Relaxed surfaces of Cs2CdMg2S4 (Ibam)

Miller indices refer to the conventional cell with roughly a = 6.0 Å, b = 11.7 Å, c = 14.2 Å. A slab's termination, or an adsorbate's site, needn't be the most stable one. Unless it was free, the lattice is the bulk crystal's, which may come from another functional.

A (001) slab (4 Cd, 8 Cs, 8 Mg and 16 S atoms), relaxed in r2SCAN+rVV10:
36
Lattice="6.085 0 0 0 11.7192 0 0 0 30.5432" pbc="T T F"
Cs 1.281 1.199 8.639
Cs 1.762 7.059 8.639
S 4.374 1.676 10.295
S 1.278 4.199 10.323
S 4.753 7.536 10.295
S 1.764 10.059 10.323
Mg 3.017 3.224 11.683
Cd 5.988 5.849 11.727
Mg 0.026 9.084 11.683
Cd 3.14 11.709 11.727
Mg 6.029 2.692 11.767
Mg 3.099 8.551 11.767
S 1.677 1.623 13.089
S 1.366 7.482 13.089
S 4.67 4.223 13.171
S 4.457 10.082 13.171
Cs 1.582 4.504 15.243
Cs 1.461 10.364 15.243
Cs 4.624 1.356 15.301
Cs 4.503 7.215 15.301
S 1.628 1.637 17.372
S 1.415 7.496 17.372
S 4.719 4.237 17.454
S 4.408 10.097 17.454
Cd 2.945 0.01 18.816
Mg 2.986 3.168 18.777
Cd 0.097 5.87 18.816
Mg 0.056 9.027 18.777
Mg 6.059 2.635 18.861
Mg 3.068 8.495 18.861
S 4.32 1.661 20.221
S 1.332 4.184 20.248
S 4.807 7.52 20.221
S 1.711 10.043 20.248
Cs 4.323 4.661 21.905
Cs 4.804 10.52 21.905

A (001) slab (4 Cd, 8 Cs, 8 Mg and 16 S atoms), relaxed in r2SCAN+rVV10 with the first 14 atoms held:
36
Lattice="6.085 0 0 0 11.7192 0 0 0 28.4144" pbc="T T F"
Cs 4.641 1.352 13.143
Cs 1.598 4.508 13.143
Cs 4.487 7.211 13.143
Cs 1.444 10.367 13.143
S 1.684 1.641 15.272
S 4.726 4.219 15.272
S 1.359 7.5 15.272
S 4.401 10.078 15.272
Cd 3.042 0 16.684
Mg 0 2.671 16.684
Mg 3.042 3.188 16.684
Cd 0 5.86 16.684
Mg 3.042 8.531 16.684
Mg 0 9.048 16.684
S 4.526 1.583 8.599
S 1.484 4.276 8.599
S 4.601 7.443 8.599
S 1.559 10.136 8.599
Cd 3.042 0 9.71
Cd 0 5.86 9.71
Mg 0.162 2.662 9.806
Mg 3.204 3.198 9.806
Mg 2.881 8.521 9.806
Mg 5.923 9.057 9.806
S 1.769 1.639 11.33
S 4.812 4.221 11.33
S 1.273 7.498 11.33
S 4.316 10.08 11.33
S 4.417 1.643 18.199
S 1.374 4.216 18.199
S 4.711 7.503 18.199
S 1.668 10.076 18.199
Cs 1.449 1.35 20.015
Cs 4.492 4.51 20.015
Cs 1.593 7.209 20.015
Cs 4.636 10.37 20.015
